Relaxed point defects in V2C (P-3m1)

Each is one defect in a periodic cell, named by the atoms that it adds and removes. Nearby atoms may have rearranged, and its site needn't be the most stable one. Unless it was free, the lattice is the bulk crystal's, which may come from another functional.

Cd in place of one V atom (C24CdV47), relaxed in r2SCAN:
72
Lattice="8.6306 4.9829 0 -8.6306 4.9829 0 28.7688 0 9.0043" pbc="T T T"
C -4.326 2.502 -0.001
C -5.771 4.995 0.002
C -2.886 4.994 0
C 0.005 4.962 0.002
C 5.776 4.997 0.002
C -4.298 7.483 0
C -1.436 7.461 0
C 1.442 7.46 -0.001
V 2.869 1.68 1.122
V -1.443 4.136 1.123
V 1.453 4.134 1.121
V 4.334 4.164 1.146
V 7.215 4.157 1.123
V 10.048 4.155 1.122
V 0.004 6.628 1.146
V 5.769 6.666 1.122
V 4.303 9.146 1.146
V 5.757 1.663 1.155
V 2.88 6.646 1.153
Cd 8.633 6.645 1.406
V 10.077 0.844 3.349
V 11.519 3.315 3.349
V 4.307 5.813 3.349
V 5.748 3.313 3.357
V 8.631 3.331 3.355
V 14.396 3.323 3.355
V 7.137 5.786 3.427
V 10.127 5.778 3.427
V 12.964 5.812 3.357
V 15.822 5.829 3.357
V 11.506 8.3 3.355
V 8.638 8.373 3.427
C 10.072 2.494 4.494
C 12.95 2.493 4.494
C 15.826 2.497 4.522
C 18.707 2.492 4.522
C 8.631 4.982 4.522
C 11.531 4.972 4.521
C 14.391 4.987 4.501
C 17.266 5.009 4.521
C 20.142 4.984 4.494
C 22.997 4.974 4.52
C 12.95 7.472 4.501
C 15.823 7.477 4.501
V 12.956 4.151 5.646
V 21.575 4.151 5.646
V 14.388 6.646 5.647
V 20.142 6.646 5.622
V 17.265 6.653 5.646
V 17.265 1.663 5.66
V 20.148 1.658 5.652
V 15.828 4.162 5.652
V 18.714 4.154 5.654
V 24.45 4.152 5.651
V 23.013 6.655 5.654
V 18.698 9.128 5.654
V 20.139 3.27 7.827
V 25.85 3.352 7.827
V 23.066 8.332 7.827
V 24.472 0.846 7.863
V 22.999 3.33 7.863
V 28.775 3.298 7.862
V 18.723 5.83 7.862
V 21.556 5.826 7.862
V 24.441 5.825 7.865
V 27.334 5.797 7.865
V 30.215 5.796 7.863
V 25.911 8.316 7.865
C 27.248 2.545 8.909
C 30.298 2.542 8.91
C 20.14 4.885 8.909
C 31.664 4.993 9.003
